Relaxed structures from a DFT study of gaseous TiCl3(OCH2CF3); name: trichloro(2,2,2-trifluoroethoxo)titanium

They can include metastable forms and fragments. An ion may have rearranged or come apart. Learned potentials proposed many of the starting structures.

The neutral form of TiCl3(OCH2CF3) (2 C, 3 Cl, 3 F, 2 H, 1 O and 1 Ti atoms, singlet), relaxed in ωB97X-D3(BJ):
12
pbc="F F F"
Ti -0.416 -1.293 1.555
Cl 0.954 -2.736 0.691
Cl -2.345 -2.226 1.942
Cl 0.42 -0.502 3.402
F 0.416 -0.407 -2.126
C 0.708 0.694 -1.421
F 1.858 0.471 -0.77
F 0.904 1.703 -2.284
C -0.415 1.06 -0.461
O -0.629 0.027 0.447
H -1.323 1.236 -1.044
H -0.131 1.973 0.069

The cation of TiCl3(OCH2CF3) (2 C, 3 Cl, 3 F, 2 H, 1 O and 1 Ti atoms, charge +1, doublet), relaxed in ωB97X-D3(BJ):
12
pbc="F F F"
Ti 0.256 -0.443 1.499
Cl 2.547 -0.518 1.703
Cl -0.988 -2.108 1.932
Cl 0.93 0.461 3.463
F 0.568 -1.038 -0.577
C 0.146 -0.008 -1.5
F 1.231 0.696 -1.731
F -0.249 -0.622 -2.579
C -0.951 0.762 -0.767
O -0.571 0.794 0.597
H -1.905 0.244 -0.883
H -1.013 1.779 -1.158

The anion of TiCl3(OCH2CF3) (2 C, 3 Cl, 3 F, 2 H, 1 O and 1 Ti atoms, charge -1, doublet), relaxed in ωB97X-D3(BJ):
12
pbc="F F F"
Ti -1.847 -1.003 0.685
Cl -0.651 -2.592 1.859
Cl -3.701 -1.923 -0.305
Cl -2.427 0.72 2.109
F 0.863 1.77 -1.819
C 1.48 0.829 -1.082
F 1.826 -0.165 -1.92
F 2.637 1.38 -0.631
C 0.64 0.348 0.088
O -0.535 -0.224 -0.361
H 0.457 1.224 0.726
H 1.259 -0.364 0.651
